Relaxed structures: Ba(110) on Sc2O3(110) (bixbyite structure)

The metal film is strained to fit the substrate, and the learned potential PET-MAD placed it. DFT then relaxed the substrate's upper half and the film's two nearest planes, with the rest of the film rigid.

The strained film alone (32 Ba atoms), relaxed in r2SCAN+rVV10:
32
Lattice="8.4983 0 0 2.8328 16.0246 0 0 0 36.7632" pbc="T T F"
Ba 4.379 6.082 20.41
Ba 3.607 2.111 20.503
Ba 8.154 3.74 20.499
Ba 8.922 7.718 20.469
Ba 5.088 10.065 20.547
Ba 9.613 11.755 20.518
Ba 5.797 14.067 20.499
Ba 10.292 15.735 20.534
Ba 2.747 8.887 23.941
Ba 1.348 0.878 23.958
Ba 5.965 2.85 23.976
Ba 2.082 4.884 23.962
Ba 6.655 6.869 23.953
Ba 7.364 10.889 24.012
Ba 3.461 12.911 23.967
Ba 8.061 14.873 23.998
Ba 3.647 1.823 27.542
Ba 8.251 3.826 27.542
Ba 4.356 5.829 27.542
Ba 8.959 7.833 27.542
Ba 5.064 9.836 27.542
Ba 9.667 11.839 27.542
Ba 5.772 13.842 27.542
Ba 10.375 15.845 27.542
Ba 1.346 0.822 31.084
Ba 5.949 2.825 31.084
Ba 2.054 4.828 31.084
Ba 6.657 6.831 31.084
Ba 2.762 8.834 31.084
Ba 7.366 10.837 31.084
Ba 3.47 12.84 31.084
Ba 8.074 14.843 31.084

The substrate's slab alone (96 O and 64 Sc atoms), relaxed in r2SCAN+rVV10:
160
Lattice="8.4983 0 0 2.8328 16.0246 0 0 0 36.7632" pbc="T T F"
O 5.356 1.201 5.5
O 4.779 6.732 5.508
O 2.523 9.213 5.5
O 10.444 14.744 5.508
Sc 1.056 5.086 5.617
O 8.932 7.026 5.58
Sc 6.721 13.098 5.617
O 6.099 15.039 5.58
O 2.112 3.327 5.669
O 7.778 11.339 5.669
Sc 4.031 2.662 5.793
O 7.66 4.728 5.83
Sc 6.845 6.725 5.796
Sc 9.697 10.675 5.793
O 4.827 12.741 5.83
Sc 4.013 14.737 5.796
O 0.856 0.672 5.874
O 6.522 8.684 5.874
Sc 7.277 0.722 5.96
Sc 4.444 8.734 5.96
O 4.845 3.979 7
Sc 1.595 7.855 7.01
O 10.511 11.991 7
Sc 7.261 15.867 7.01
Sc 1.361 2.012 7.245
O 2.139 5.746 7.156
Sc 7.027 10.024 7.245
O 7.804 13.758 7.156
O 7.809 2.316 7.304
Sc 4.238 5.977 7.326
O 4.976 10.328 7.304
Sc 9.903 13.989 7.326
O 3.474 1.665 7.42
O 9.14 9.677 7.42
Sc 6.873 4.112 7.621
Sc 4.04 12.124 7.621
O 6.303 6.198 7.683
O 3.655 7.965 7.674
O 3.47 14.211 7.683
O 9.321 15.977 7.674
O 0.818 0.731 8.933
Sc 4.021 3.147 8.887
O 9.319 7.304 8.915
O 6.483 8.743 8.933
Sc 9.687 11.159 8.887
O 6.487 15.316 8.915
O 1.894 3.238 8.996
O 7.559 11.25 8.996
Sc 7.296 1.279 9.107
Sc 1.614 5.287 9.134
Sc 4.463 9.291 9.107
Sc 7.28 13.3 9.134
O 8.089 4.862 9.195
O 5.256 12.874 9.195
O 6.062 3.002 9.269
O 3.776 5.174 9.267
O 3.229 11.015 9.269
O 9.441 13.187 9.267
Sc 7.292 6.878 9.362
Sc 4.459 14.89 9.362
O 6.336 0.096 10.507
O 3.503 8.108 10.507
Sc 1.61 1.864 10.559
O 3.761 2.042 10.587
Sc 7.275 9.876 10.559
O 9.427 10.054 10.587
Sc 7.076 4.009 10.836
O 6.078 5.863 10.77
Sc 1.416 8.01 10.808
Sc 4.243 12.021 10.836
O 3.245 13.876 10.77
Sc 7.081 16.023 10.808
O 8.086 2.149 10.91
O 5.253 10.161 10.91
O 1.897 5.97 11.083
Sc 4.046 6.153 11.085
O 7.563 13.982 11.083
Sc 9.712 14.165 11.085
O 7.829 7.912 11.157
O 4.996 15.925 11.157
Sc 6.876 1.147 12.319
Sc 4.043 9.16 12.319
O 1.894 2.821 12.402
O 8.089 4.99 12.41
O 7.56 10.833 12.402
O 5.256 13.002 12.41
O 6.07 3.14 12.473
O 3.237 11.152 12.473
Sc 4.039 2.721 12.59
Sc 6.878 6.715 12.57
Sc 9.705 10.733 12.59
Sc 4.045 14.728 12.57
O 4.844 0.722 12.72
O 3.76 4.774 12.662
O 4.843 7.283 12.732
O 2.011 8.734 12.72
O 9.425 12.787 12.662
O 10.509 15.296 12.732
Sc 1.614 4.873 12.848
Sc 7.28 12.886 12.848
O 7.821 1.776 14.045
O 7.697 7.995 13.977
O 4.988 9.788 14.045
O 4.864 16.008 13.977
Sc 7.284 3.85 14.052
Sc 4.451 11.862 14.052
Sc 1.414 2.002 14.259
Sc 4.239 6.008 14.293
O 2.166 6.34 14.259
Sc 7.079 10.014 14.259
Sc 9.905 14.021 14.293
O 7.831 14.352 14.259
O 6.326 5.66 14.366
O 3.494 13.672 14.366
Sc 4.029 0.152 14.513
Sc 9.694 8.164 14.513
O 3.49 2.231 14.574
O 9.155 10.243 14.574
O 0.822 4.009 14.651
O 6.487 12.021 14.651
Sc 6.846 7.106 15.805
Sc 4.013 15.118 15.805
O 6.454 3.248 15.867
O 3.641 4.715 15.919
O 4.737 7.242 15.9
O 3.621 11.261 15.867
O 9.306 12.728 15.919
O 10.403 15.254 15.9
O 0.93 1.198 16.133
Sc 7.281 1.267 16.063
Sc 1.636 5.294 16.143
O 6.595 9.21 16.133
Sc 4.449 9.279 16.063
Sc 7.302 13.306 16.143
O 5.215 0.88 16.156
O 8.916 7.011 16.218
O 2.382 8.893 16.156
O 6.083 15.023 16.218
Sc 4.385 2.84 16.459
Sc 10.05 10.852 16.459
O 9.204 4.084 17.477
Sc 4.487 5.781 17.463
O 6.58 5.99 17.46
O 6.372 12.097 17.477
Sc 10.152 13.793 17.463
O 3.748 14.003 17.46
Sc 7.033 3.984 17.646
Sc 9.903 7.987 17.61
Sc 4.2 11.996 17.646
Sc 7.07 15.999 17.61
O 3.154 1.708 17.816
Sc 1.152 2.216 17.805
O 2.604 6.429 17.837
O 8.82 9.72 17.816
Sc 6.817 10.229 17.805
O 8.27 14.441 17.837
O 7.653 1.958 17.983
O 4.82 9.97 17.983
O 5.056 3.921 18.064
O 2.224 11.934 18.064

The strained film alone (32 Ba atoms), relaxed in r2SCAN+rVV10:
32
Lattice="8.4983 0 0 2.8328 16.0246 0 0 0 36.7632" pbc="T T F"
Ba 3.944 1.241 20.193
Ba 8.547 3.244 20.193
Ba 4.652 5.247 20.193
Ba 9.255 7.25 20.193
Ba 5.36 9.253 20.193
Ba 9.964 11.256 20.193
Ba 6.068 13.259 20.193
Ba 10.672 15.262 20.193
Ba 1.636 0.221 23.627
Ba 6.239 2.224 23.627
Ba 2.344 4.228 23.627
Ba 6.947 6.231 23.627
Ba 3.052 8.234 23.627
Ba 7.656 10.237 23.627
Ba 3.76 12.24 23.627
Ba 8.364 14.243 23.627
Ba 3.943 1.225 27.202
Ba 8.546 3.228 27.202
Ba 4.651 5.231 27.202
Ba 9.254 7.234 27.202
Ba 5.359 9.237 27.202
Ba 9.962 11.24 27.202
Ba 6.067 13.243 27.202
Ba 10.67 15.246 27.202
Ba 1.641 0.223 30.744
Ba 6.244 2.226 30.744
Ba 2.349 4.229 30.744
Ba 6.952 6.232 30.744
Ba 3.057 8.235 30.744
Ba 7.661 10.239 30.744
Ba 3.765 12.242 30.744
Ba 8.369 14.245 30.744
